Relaxed structures from a DFT study of these cases:
- C in place of one Si atom in the top plane of the Si-terminated C49-TiSi2(021) surface; axes a < c < b
- C in place of one Si atom 0.3 Å below the Si-terminated C49-TiSi2(021) surface; axes a < c < b
- C in place of one Si atom 5.1 Å below the Si-terminated C49-TiSi2(021) surface; axes a < c < b
- C in place of one Si atom 5.4 Å below the Si-terminated C49-TiSi2(021) surface; axes a < c < b

They can include metastable forms, forms that only their symmetry keeps from distorting, and reference structures, such as a clean host or a free molecule. Many lattices were held, and may come from another functional. Learned potentials proposed many of the starting structures, and made any amorphous part.

A slab (1 C, 47 Si and 24 Ti atoms), relaxed in rev-vdW-DF2 with the first 24 atoms held:
72
Lattice="9.3262 0 0 -3.2944 8.7249 0 0 0 25.3" pbc="T T F"
Si 5.663 0.383 5.5
Si 7.674 3.291 5.5
Si 0.358 6.2 5.5
Si 3.088 2.163 5.871
Si 5.099 5.072 5.871
Si -2.217 7.98 5.871
Ti 8.273 0.728 6.526
Ti 0.958 3.636 6.526
Ti 2.968 6.545 6.526
Ti 5.544 2.615 6.798
Ti -1.771 5.523 6.798
Ti 0.239 8.431 6.798
Si 1.403 1.179 7.454
Si 3.414 4.087 7.454
Si 5.425 6.996 7.454
Si 6.144 0.051 7.824
Si 8.154 2.959 7.824
Si 0.839 5.868 7.824
Si 4.296 1.328 8.66
Si 6.307 4.237 8.66
Si -1.009 7.145 8.66
Si 9.037 0.2 9.031
Si 1.721 3.109 9.031
Si 3.732 6.017 9.031
Ti 6.914 1.668 9.701
Ti -0.402 4.575 9.701
Ti 1.608 7.485 9.695
Ti 2.175 0.645 10.009
Ti 4.184 3.551 10.009
Ti 6.199 6.464 10.009
Si 0.049 2.115 10.638
Si 2.053 5.023 10.62
Si 4.068 7.938 10.62
Si 4.78 0.987 10.991
Si 6.792 3.901 10.987
Si -0.518 6.813 10.991
Si 2.959 2.235 11.881
Si 4.977 5.156 11.873
Si -2.329 8.076 11.881
Si 7.669 1.156 12.23
Si 0.343 4.05 12.23
Si 2.359 6.966 12.202
Ti 5.548 2.602 12.846
Ti -1.758 5.524 12.846
Ti 0.241 8.43 12.872
Ti 2.805 4.468 13.095
Ti 4.853 7.431 13.095
Ti 0.805 1.593 13.161
Si 5.989 0.154 13.822
Si 7.997 3.068 13.84
Si 0.688 5.975 13.822
Si 3.488 1.922 14.248
Si 5.556 4.756 14.205
Si -1.849 7.691 14.247
Si 3.627 6.089 14.762
Si 8.903 0.263 15.005
Si 1.614 3.212 15.005
Si 6.242 2.1 15.526
Si -1.044 5.052 15.526
Si 0.937 7.948 15.486
Ti 2.098 0.699 16.025
Ti 4.11 3.786 16.045
Ti 5.952 6.451 16.044
Ti -0.544 2.525 16.276
Ti 1.62 5.498 16.283
Ti 3.472 8.176 16.283
C 3.704 6.036 16.615
Si 6.684 3.976 17.045
Si 4.641 1.047 17.075
Si -0.624 6.921 17.075
Si 9.111 0.093 17.322
Si 1.847 3.077 17.322

A slab (1 C, 47 Si and 24 Ti atoms), relaxed in rev-vdW-DF2 with the first 24 atoms held:
72
Lattice="9.3262 0 0 -3.2944 8.7249 0 0 0 25.3" pbc="T T F"
Si 5.663 0.383 5.5
Si 7.674 3.291 5.5
Si 0.358 6.2 5.5
Si 3.088 2.163 5.871
Si 5.099 5.072 5.871
Si -2.217 7.98 5.871
Ti 8.273 0.728 6.526
Ti 0.958 3.636 6.526
Ti 2.968 6.545 6.526
Ti 5.544 2.615 6.798
Ti -1.771 5.523 6.798
Ti 0.239 8.431 6.798
Si 1.403 1.179 7.454
Si 3.414 4.087 7.454
Si 5.425 6.996 7.454
Si 6.144 0.051 7.824
Si 8.154 2.959 7.824
Si 0.839 5.868 7.824
Si 4.296 1.328 8.66
Si 6.307 4.237 8.66
Si -1.009 7.145 8.66
Si 9.037 0.2 9.031
Si 1.721 3.109 9.031
Si 3.732 6.017 9.031
Ti 6.911 1.67 9.707
Ti -0.404 4.578 9.705
Ti 1.606 7.486 9.707
Ti 2.175 0.651 10.004
Ti 4.181 3.552 10.004
Ti 6.194 6.463 9.999
Si 0.048 2.117 10.636
Si 2.057 5.024 10.636
Si 4.059 7.94 10.625
Si 4.773 0.999 11
Si 6.781 3.898 10.986
Si -0.525 6.821 10.986
Si 4.954 5.176 11.842
Si -2.366 8.079 11.842
Si 2.962 2.25 11.884
Si 7.657 1.157 12.222
Si 0.366 4.045 12.226
Si 2.349 6.969 12.222
Ti -1.742 5.502 12.825
Ti 5.521 2.624 12.879
Ti 0.222 8.45 12.879
Ti 0.823 1.575 13.146
Ti 2.839 4.49 13.146
Ti 4.81 7.42 13.108
Si 5.951 0.184 13.836
Si 7.989 3.056 13.836
Si 0.69 5.988 13.836
Si 5.521 4.861 14.147
Si -1.871 7.659 14.147
Si 3.449 1.914 14.324
Si 1.491 3.268 14.93
Si 8.889 0.243 14.968
Si 3.639 6.139 14.968
Si 6.298 2.107 15.466
Si -1.006 4.994 15.511
Si 0.98 7.905 15.466
Ti 1.985 0.499 16.018
Ti 4.256 3.783 16.018
Ti 6.161 6.486 15.996
Ti 3.476 8.343 16.211
C 3.285 2.027 16.281
Ti -0.526 2.465 16.261
Ti 1.529 5.439 16.261
Si 6.742 3.929 17.052
Si -0.567 6.846 17.052
Si 9.065 0.045 17.311
Si 1.944 2.954 17.277
Si 3.886 6.045 17.311

A slab (1 C, 47 Si and 24 Ti atoms), relaxed in rev-vdW-DF2 with the first 24 atoms held:
72
Lattice="9.3262 0 0 -3.2944 8.7249 0 0 0 25.3" pbc="T T F"
Si 5.663 0.383 5.5
Si 7.674 3.291 5.5
Si 0.358 6.2 5.5
Si 3.088 2.163 5.871
Si 5.099 5.072 5.871
Si -2.217 7.98 5.871
Ti 8.273 0.728 6.526
Ti 0.958 3.636 6.526
Ti 2.968 6.545 6.526
Ti 5.544 2.615 6.798
Ti -1.771 5.523 6.798
Ti 0.239 8.431 6.798
Si 1.403 1.179 7.454
Si 3.414 4.087 7.454
Si 5.425 6.996 7.454
Si 6.144 0.051 7.824
Si 8.154 2.959 7.824
Si 0.839 5.868 7.824
Si 4.296 1.328 8.66
Si 6.307 4.237 8.66
Si -1.009 7.145 8.66
Si 9.037 0.2 9.031
Si 1.721 3.109 9.031
Si 3.732 6.017 9.031
Ti 6.916 1.669 9.709
Ti -0.404 4.578 9.705
Ti 1.607 7.48 9.701
Ti 2.174 0.651 10.009
Ti 4.184 3.55 10.009
Ti 6.191 6.468 10.009
Si 0.049 2.123 10.641
Si 2.055 5.012 10.627
Si 4.063 7.937 10.631
Si 4.775 0.994 10.983
Si 6.788 3.91 10.987
Si -0.534 6.818 10.987
Si 2.963 2.25 11.889
Si 4.953 5.164 11.864
Si -2.365 8.087 11.865
Si 7.668 1.152 12.227
Si 0.362 4.071 12.225
Si 2.36 6.931 12.191
Ti 5.539 2.618 12.837
Ti -1.762 5.533 12.843
Ti 0.244 8.429 12.838
Ti 0.818 1.603 13.143
Ti 2.81 4.487 13.157
Ti 4.814 7.401 13.151
Si 5.959 0.085 13.786
Si 8.009 3.095 13.829
Si 0.696 6.01 13.847
Si 5.478 4.838 14.196
Si -1.828 7.731 14.192
Si 3.479 1.891 14.256
Si 8.914 0.312 15.007
Si 1.585 3.166 15.048
Si 3.613 6.078 15.011
Si 6.324 1.973 15.219
Si -1.002 5.061 15.428
Si 0.997 7.995 15.489
Ti 2.04 0.666 16.009
Ti 6.159 6.572 16.014
Ti 4.302 3.569 16.076
Ti 3.525 8.305 16.232
Ti -0.699 2.553 16.317
Ti 1.488 5.406 16.298
C 6.11 2.777 16.823
Si -0.578 6.93 17.019
Si 9.138 0.156 17.342
Si 6.799 4.404 17.264
Si 3.902 5.922 17.327
Si 1.868 2.952 17.36

A slab (1 C, 47 Si and 24 Ti atoms), relaxed in rev-vdW-DF2 with the first 24 atoms held:
72
Lattice="9.3262 0 0 -3.2944 8.7249 0 0 0 25.3" pbc="T T F"
Si 5.663 0.383 5.5
Si 7.674 3.291 5.5
Si 0.358 6.2 5.5
Si 3.088 2.163 5.871
Si 5.099 5.072 5.871
Si -2.217 7.98 5.871
Ti 8.273 0.728 6.526
Ti 0.958 3.636 6.526
Ti 2.968 6.545 6.526
Ti 5.544 2.615 6.798
Ti -1.771 5.523 6.798
Ti 0.239 8.431 6.798
Si 1.403 1.179 7.454
Si 3.414 4.087 7.454
Si 5.425 6.996 7.454
Si 6.144 0.051 7.824
Si 8.154 2.959 7.824
Si 0.839 5.868 7.824
Si 4.296 1.328 8.66
Si 6.307 4.237 8.66
Si -1.009 7.145 8.66
Si 9.037 0.2 9.031
Si 1.721 3.109 9.031
Si 3.732 6.017 9.031
Ti -0.396 4.57 9.691
Ti 1.616 7.48 9.691
Ti 6.924 1.661 9.754
Ti 2.18 0.641 10.001
Ti 4.188 3.552 10.01
Ti 6.202 6.459 10.001
Si 0.034 2.096 10.627
Si 2.066 5.019 10.626
Si 4.083 7.953 10.628
Si 4.764 0.977 10.967
Si 6.799 3.922 10.967
Si -0.512 6.8 10.976
Si 2.946 2.238 11.872
Si 4.978 5.177 11.873
Si -2.327 8.055 11.851
Si 0.356 4.017 12.214
Si 2.399 6.971 12.215
C 7.539 1.234 12.515
Ti 5.618 2.562 12.78
Ti -1.746 5.493 12.822
Ti 0.275 8.416 12.823
Ti 0.748 1.536 13.103
Ti 2.837 4.485 13.111
Ti 4.858 7.482 13.104
Si 6.15 0.225 13.694
Si 7.993 2.89 13.693
Si 0.713 5.954 13.779
Si 3.548 1.859 14.196
Si 5.545 4.746 14.197
Si -1.777 7.675 14.193
Si 1.651 3.13 14.943
Si 3.686 6.073 14.943
Si 8.996 0.227 15.015
Si -1.008 4.973 15.423
Si 1.022 7.909 15.424
Si 6.284 2.101 15.487
Ti 2.154 0.665 15.983
Ti 4.137 3.584 15.975
Ti 6.169 6.473 15.983
Ti -0.521 2.492 16.211
Ti 1.51 5.402 16.221
Ti 3.515 8.33 16.212
Si 4.701 1.021 17.01
Si 6.734 3.965 17.009
Si -0.568 6.838 16.974
Si 9.177 0.102 17.321
Si 1.846 3.009 17.27
Si 3.867 5.931 17.27

A slab (1 C, 47 Si and 24 Ti atoms), relaxed in rev-vdW-DF2 with the first 24 atoms held:
72
Lattice="9.3262 0 0 -3.2944 8.7249 0 0 0 25.3" pbc="T T F"
Si 5.663 0.383 5.5
Si 7.674 3.291 5.5
Si 0.358 6.2 5.5
Si 3.088 2.163 5.871
Si 5.099 5.072 5.871
Si -2.217 7.98 5.871
Ti 8.273 0.728 6.526
Ti 0.958 3.636 6.526
Ti 2.968 6.545 6.526
Ti 5.544 2.615 6.798
Ti -1.771 5.523 6.798
Ti 0.239 8.431 6.798
Si 1.403 1.179 7.454
Si 3.414 4.087 7.454
Si 5.425 6.996 7.454
Si 6.144 0.051 7.824
Si 8.154 2.959 7.824
Si 0.839 5.868 7.824
Si 4.296 1.328 8.66
Si 6.307 4.237 8.66
Si -1.009 7.145 8.66
Si 9.037 0.2 9.031
Si 1.721 3.109 9.031
Si 3.732 6.017 9.031
Ti 6.903 1.675 9.671
Ti -0.397 4.585 9.703
Ti 1.602 7.477 9.703
Ti 4.19 3.551 9.989
Ti 2.131 0.595 10.078
Ti 6.228 6.521 10.078
Si 0.048 2.101 10.597
Si 2.066 5.019 10.614
Si 4.083 7.938 10.597
Si 4.802 0.977 10.967
Si 6.814 3.888 10.967
Si -0.59 6.855 11.001
Si 2.995 2.241 11.848
Si 4.993 5.132 11.848
C -2.016 7.842 11.994
Si 7.714 1.114 12.168
Si 0.388 4.009 12.2
Si 2.419 6.946 12.2
Ti 5.604 2.573 12.811
Ti -1.727 5.485 12.803
Ti 0.29 8.403 12.803
Ti 0.868 1.456 13.007
Ti 4.975 7.398 13.008
Ti 2.853 4.475 13.091
Si 6.072 0.12 13.775
Si 8.064 3.002 13.774
Si 0.725 5.946 13.762
Si -1.826 7.71 14.004
Si 3.562 1.841 14.17
Si 5.568 4.742 14.17
Si 8.974 0.243 14.902
Si 1.665 3.108 14.907
Si 3.712 6.07 14.908
Si -0.983 4.97 15.42
Si 1.035 7.889 15.42
Si 6.318 2.08 15.463
Ti 2.166 0.622 15.892
Ti 4.167 3.567 15.947
Ti 6.215 6.479 15.892
Ti -0.484 2.478 16.209
Ti 1.539 5.383 16.192
Ti 3.542 8.302 16.209
Si 4.718 1.013 16.997
Si 6.75 3.953 16.997
Si -0.57 6.841 16.957
Si 9.236 0.062 17.213
Si 1.892 2.973 17.232
Si 3.919 5.905 17.232
